Relaxed structures: Fm-3m KCl(100) on Pnma NdBO3(101)

5 cells of KCl(100) on 2 of NdBO3(101), with [031] along [10-1]; the film is strained by +2.1% and +0.1% in the plane and +0.0% along its normal. The learned potential PET-MAD placed the film on the substrate, for up to three pairs of terminations. DFT then relaxed up to 6 Å on each side of the interface, with the rest of the substrate held and the rest of the film rigid, and the same atoms of each slab alone.

The interface (32 B, 30 Cl, 30 K, 32 Nd and 96 O atoms), relaxed in r2SCAN+rVV10:
220
Lattice="0 9.882 0 -10.0794 0 0 0 0 50.4" pbc="T T F"
O -7.518 9.73 7.307
O -5.092 9.722 7.302
O -2.479 9.73 7.307
O -0.052 9.722 7.302
B -6.303 0.336 7.675
B -1.263 0.336 7.675
Nd -8.824 1.925 7.821
Nd -3.784 1.925 7.821
O -7.648 4.036 8.19
O -2.608 4.036 8.19
O -9.998 4.059 8.158
O -4.958 4.059 8.158
O -6.295 1.481 8.477
O -1.256 1.481 8.477
B -8.822 4.675 8.457
B -3.783 4.675 8.457
Nd -8.822 8.095 8.451
Nd -3.782 8.095 8.451
O -6.3 7.421 8.981
O -1.261 7.421 8.981
O -8.817 5.838 9.209
O -3.777 5.838 9.209
Nd -6.302 5.14 9.904
Nd -1.262 5.14 9.904
B -6.3 8.417 9.917
B -1.26 8.417 9.917
O -8.818 1.739 10.131
O -3.778 1.739 10.131
O -7.477 8.977 10.343
O -5.121 8.975 10.341
O -2.437 8.977 10.343
O -0.081 8.975 10.341
B -8.817 2.937 10.822
B -3.777 2.937 10.822
Nd -6.298 1.344 10.911
Nd -1.258 1.344 10.911
O -9.998 3.482 11.226
O -7.638 3.475 11.24
O -4.959 3.482 11.226
O -2.598 3.475 11.24
O -7.479 6.395 12.037
O -5.123 6.393 12.036
O -2.44 6.395 12.037
O -0.083 6.393 12.036
Nd -8.819 8.481 12.397
Nd -3.78 8.481 12.397
B -6.301 6.934 12.474
B -1.261 6.934 12.474
O -10.003 0.837 12.937
O -7.636 0.837 12.937
O -4.963 0.837 12.937
O -2.596 0.837 12.937
Nd -8.819 4.672 13.227
Nd -3.78 4.672 13.227
O -6.3 8.085 13.24
O -1.26 8.085 13.24
B -8.819 1.421 13.318
B -3.78 1.421 13.318
O -6.3 4.05 13.879
O -1.26 4.05 13.879
O -8.819 2.479 14.183
O -3.78 2.479 14.183
B -6.3 5.109 14.744
B -1.26 5.109 14.744
Nd -6.3 1.858 14.836
Nd -1.26 1.858 14.836
O -8.819 8.326 14.822
O -3.78 8.326 14.822
O -7.483 5.692 15.126
O -5.116 5.692 15.126
O -2.443 5.692 15.126
O -0.076 5.692 15.126
B -8.819 9.496 15.529
B -3.78 9.496 15.529
Nd -6.3 7.92 15.627
Nd -1.26 7.92 15.627
O -10.003 0.17 15.95
O -7.636 0.17 15.95
O -4.963 0.17 15.95
O -2.596 0.17 15.95
O -7.483 3.077 16.766
O -5.116 3.077 16.766
O -2.443 3.077 16.766
O -0.076 3.077 16.766
Nd -8.819 5.209 17.09
Nd -3.78 5.209 17.09
B -6.3 3.633 17.188
B -1.26 3.633 17.188
O -10.003 7.437 17.591
O -7.636 7.437 17.591
O -4.963 7.437 17.591
O -2.596 7.437 17.591
Nd -8.819 1.39 17.881
Nd -3.78 1.39 17.881
O -6.3 4.803 17.895
O -1.26 4.803 17.895
B -8.819 8.02 17.973
B -3.78 8.02 17.973
O -6.3 0.768 18.534
O -1.26 0.768 18.534
O -8.819 9.079 18.837
O -3.78 9.079 18.837
B -6.3 1.827 19.398
B -1.26 1.827 19.398
O -8.819 5.044 19.476
O -3.78 5.044 19.476
Nd -6.3 8.457 19.49
Nd -1.26 8.457 19.49
O -7.483 2.41 19.78
O -5.116 2.41 19.78
O -2.443 2.41 19.78
O -0.076 2.41 19.78
Nd -1.256 4.657 20.248
B -8.82 6.21 20.202
B -3.78 6.21 20.2
Nd -6.302 4.651 20.286
O -7.636 6.748 20.632
O -4.966 6.747 20.63
O -10.005 6.763 20.611
O -2.595 6.764 20.611
O -7.489 9.636 21.423
O -5.116 9.646 21.412
O -2.44 9.678 21.444
O -0.077 9.677 21.455
Nd -8.825 1.903 21.746
Nd -3.774 1.897 21.735
B -6.304 0.315 21.805
B -1.26 0.345 21.874
O -9.976 4.192 22.208
O -2.614 4.186 22.201
O -7.626 4.144 22.313
O -4.965 4.129 22.308
O -6.309 1.518 22.468
O -1.262 1.525 22.576
Nd -3.755 7.994 22.645
B -8.808 4.729 22.693
B -3.783 4.722 22.678
Nd -8.85 7.984 22.658
O -6.305 7.173 23.334
O -1.254 7.322 23.29
O -8.831 5.733 23.627
O -3.769 5.73 23.608
Nd -1.269 5.057 24.013
O -8.756 1.671 24.142
O -3.862 1.672 24.104
B -6.309 8.323 24.08
B -1.27 8.429 24.124
Nd -6.271 4.983 24.16
O -7.484 8.947 24.399
O -5.138 8.97 24.36
O -2.447 9.031 24.44
O -0.095 9.034 24.469
Nd -6.291 1.189 24.761
Nd -1.245 1.313 24.936
B -3.808 2.817 24.871
B -8.796 2.851 24.861
O -10.014 3.436 25.072
O -2.586 3.398 25.078
O -7.608 3.357 25.325
O -4.98 3.288 25.407
K -3.872 8.304 26.595
K -8.855 8.559 26.63
Cl -1.315 6.46 26.716
Cl -6.167 6.011 26.961
K -9.079 4.691 27.207
Cl -6.277 0.022 27.439
Cl -2.861 1.171 27.367
K -3.264 4.234 27.414
Cl -9.446 1.618 27.52
K -6.455 2.929 27.718
Cl -8.552 5.677 30.197
K -7.332 8.948 30.303
K -3.347 0.854 30.361
Cl -2.543 3.927 30.403
K -1.403 6.81 30.418
Cl -4.361 7.824 30.412
K -9.621 2.641 30.457
Cl -6.41 2.101 30.578
K -5.53 5.064 30.584
Cl -0.324 9.593 30.573
Cl -3.426 0.888 33.557
K -6.45 1.876 33.557
Cl -9.474 2.865 33.557
K -2.418 3.853 33.557
Cl -5.442 4.841 33.557
K -8.466 5.829 33.557
Cl -1.41 6.817 33.557
K -4.434 7.806 33.557
Cl -7.458 8.794 33.557
K -0.402 9.782 33.557
K -3.426 0.888 36.676
Cl -6.45 1.876 36.676
K -9.474 2.865 36.676
Cl -2.418 3.853 36.676
K -5.442 4.841 36.676
Cl -8.466 5.829 36.676
K -1.41 6.817 36.676
Cl -4.434 7.806 36.676
K -7.458 8.794 36.676
Cl -0.402 9.782 36.676
Cl -3.431 0.886 39.797
K -6.437 1.883 39.798
Cl -9.479 2.862 39.797
K -2.405 3.86 39.798
Cl -5.447 4.839 39.797
K -8.453 5.836 39.798
Cl -1.415 6.815 39.797
K -4.421 7.812 39.798
Cl -7.463 8.791 39.797
K -0.39 9.789 39.798
K -3.424 0.887 42.894
Cl -6.449 1.873 42.913
K -9.471 2.863 42.894
Cl -2.417 3.849 42.913
K -5.44 4.84 42.894
Cl -8.465 5.825 42.913
K -1.408 6.816 42.894
Cl -4.433 7.802 42.913
K -7.456 8.792 42.894
Cl -0.401 9.778 42.913

The strained slab of Fm-3m KCl(100) alone (30 Cl and 30 K atoms), relaxed in r2SCAN+rVV10:
60
Lattice="0 9.882 0 -10.0794 0 0 0 0 28.8" pbc="T T F"
Cl -3.407 0.884 6.613
K -6.427 1.877 6.634
Cl -9.457 2.862 6.606
K -2.39 3.85 6.637
Cl -5.425 4.832 6.609
K -8.45 5.83 6.648
Cl -1.396 6.814 6.611
K -4.417 7.807 6.633
Cl -7.444 8.788 6.615
K -0.382 9.778 6.641
K -3.418 0.871 9.72
Cl -6.446 1.861 9.723
K -9.464 2.839 9.724
Cl -2.41 3.835 9.723
K -5.427 4.821 9.715
Cl -8.456 5.814 9.72
K -1.398 6.795 9.717
Cl -4.425 7.791 9.719
K -7.443 8.775 9.723
Cl -0.394 9.76 9.726
Cl -3.421 0.87 12.838
K -6.444 1.858 12.838
Cl -9.468 2.846 12.838
K -2.413 3.834 12.838
Cl -5.436 4.822 12.838
K -8.46 5.811 12.838
Cl -1.405 6.799 12.838
K -4.428 7.787 12.838
Cl -7.452 8.775 12.838
K -0.397 9.763 12.838
K -3.421 0.87 15.957
Cl -6.444 1.858 15.957
K -9.468 2.846 15.957
Cl -2.413 3.834 15.957
K -5.436 4.822 15.957
Cl -8.46 5.811 15.957
K -1.405 6.799 15.957
Cl -4.428 7.787 15.957
K -7.452 8.775 15.957
Cl -0.397 9.763 15.957
Cl -3.425 0.867 19.078
K -6.432 1.865 19.079
Cl -9.473 2.844 19.078
K -2.4 3.841 19.079
Cl -5.441 4.82 19.078
K -8.448 5.818 19.079
Cl -1.409 6.797 19.078
K -4.416 7.794 19.079
Cl -7.457 8.773 19.078
K -0.384 9.77 19.079
K -3.418 0.868 22.175
Cl -6.443 1.854 22.194
K -9.466 2.845 22.175
Cl -2.411 3.83 22.194
K -5.434 4.821 22.175
Cl -8.459 5.807 22.194
K -1.402 6.797 22.175
Cl -4.427 7.783 22.194
K -7.45 8.774 22.175
Cl -0.396 9.76 22.194
